Relaxed structures from a DFT study of Ti on W's site in WSe2 (P63/mmc); 2H polytype, at the measured lattice

They can include metastable forms, forms that only their symmetry keeps from distorting, and reference structures, such as a clean host or a free molecule. Many lattices were held, and may come from another functional. Learned potentials proposed many of the starting structures, and made any amorphous part.

A supercell with the defect (80 Se, 1 Ti and 39 W atoms), relaxed in r2SCAN:
120
Lattice="6.564 -11.3692 0 3.282 0 12.96 -11.487 -8.5269 0" pbc="T T T"
Se -3.282 -18.947 1.571
Se -4.925 -16.105 1.57
Se -1.643 -16.104 1.572
Se -6.564 -13.264 1.569
Se -3.284 -13.262 1.57
Se -0.002 -13.264 1.573
Se 3.279 -13.265 1.572
Se -8.206 -10.422 1.569
Se -4.923 -10.423 1.569
Se -1.643 -10.422 1.572
Se 1.64 -10.422 1.573
Se 4.922 -10.42 1.572
Se -6.565 -7.579 1.571
Se -3.284 -7.58 1.572
Se -0.001 -7.579 1.571
Se 3.284 -7.579 1.57
Se -4.926 -4.736 1.573
Se -1.644 -4.738 1.571
Se 1.642 -4.736 1.568
Se 0 -1.894 1.571
W -4.922 -18 3.24
W -1.642 -18 3.241
W -6.564 -15.158 3.24
W -3.283 -15.158 3.24
W -0.002 -15.158 3.243
W -8.205 -12.317 3.238
W -4.923 -12.317 3.24
W -1.643 -12.317 3.241
W 1.639 -12.318 3.241
W 4.922 -12.317 3.239
W -9.845 -9.475 3.239
W -6.564 -9.475 3.239
W -3.283 -9.475 3.24
W -0.002 -9.475 3.24
W 3.281 -9.474 3.241
W -4.924 -6.633 3.241
W -1.643 -6.633 3.239
W 1.641 -6.632 3.238
W -3.283 -3.791 3.241
W 0 -3.791 3.238
Se -3.282 -18.95 4.908
Se -4.922 -16.107 4.91
Se -1.645 -16.106 4.911
Se -6.564 -13.264 4.909
Se -3.283 -13.264 4.911
Se -0.003 -13.263 4.912
Se 3.281 -13.265 4.909
Se -8.204 -10.424 4.908
Se -4.924 -10.423 4.91
Se -1.642 -10.423 4.911
Se 1.639 -10.422 4.909
Se 4.922 -10.423 4.908
Se -6.564 -7.581 4.908
Se -3.283 -7.581 4.91
Se -0.001 -7.58 4.907
Se 3.282 -7.579 4.908
Se -4.926 -4.738 4.91
Se -1.641 -4.739 4.908
Se 1.641 -4.738 4.907
Se 0 -1.897 4.906
Se -1.636 -18.024 8.046
Se 1.675 -12.307 8.049
Se 4.933 -12.325 8.047
Se -6.574 -9.468 8.048
Se 0.03 -9.454 8.05
Se 6.565 -9.499 8.047
Se -0.005 -3.793 8.048
Se 3.264 -3.784 8.047
Se 1.638 -0.957 8.048
Se -3.276 -15.183 8.078
Se -0.003 -15.153 8.057
Se 3.283 -15.164 8.053
Se -4.939 -12.305 8.078
Se -1.609 -12.301 8.081
Se -3.274 -9.484 8.058
Se 3.3 -9.468 8.052
Se -4.918 -6.634 8.056
Se -1.637 -6.634 8.054
Se 1.654 -6.626 8.052
Se 4.939 -6.625 8.055
W -1.629 -16.147 9.718
W 1.633 -16.102 9.72
Ti -3.278 -13.261 9.719
W 3.301 -13.268 9.72
W 0.049 -13.249 9.72
W -4.944 -10.398 9.721
W -1.6 -10.392 9.721
W 1.663 -10.413 9.72
W 4.93 -10.436 9.719
W 8.207 -10.436 9.718
W -6.562 -7.584 9.719
W -3.276 -7.592 9.72
W 0.015 -7.566 9.72
W 3.305 -7.569 9.719
W 6.563 -7.619 9.718
W -1.639 -4.739 9.72
W 1.634 -4.734 9.719
W 4.89 -4.726 9.719
W 0.001 -1.902 9.719
W 3.277 -1.895 9.719
Se -1.636 -18.024 11.391
Se -3.276 -15.185 11.359
Se -0.004 -15.154 11.382
Se 3.283 -15.164 11.386
Se -4.938 -12.306 11.362
Se -1.609 -12.302 11.359
Se 1.676 -12.307 11.39
Se 4.933 -12.325 11.392
Se -6.575 -9.468 11.391
Se -3.274 -9.483 11.383
Se 0.031 -9.454 11.39
Se 3.302 -9.467 11.387
Se 6.566 -9.5 11.39
Se -4.918 -6.634 11.384
Se -1.637 -6.633 11.387
Se 1.656 -6.626 11.388
Se 4.941 -6.627 11.383
Se -0.004 -3.793 11.391
Se 3.264 -3.784 11.391
Se 1.639 -0.956 11.389
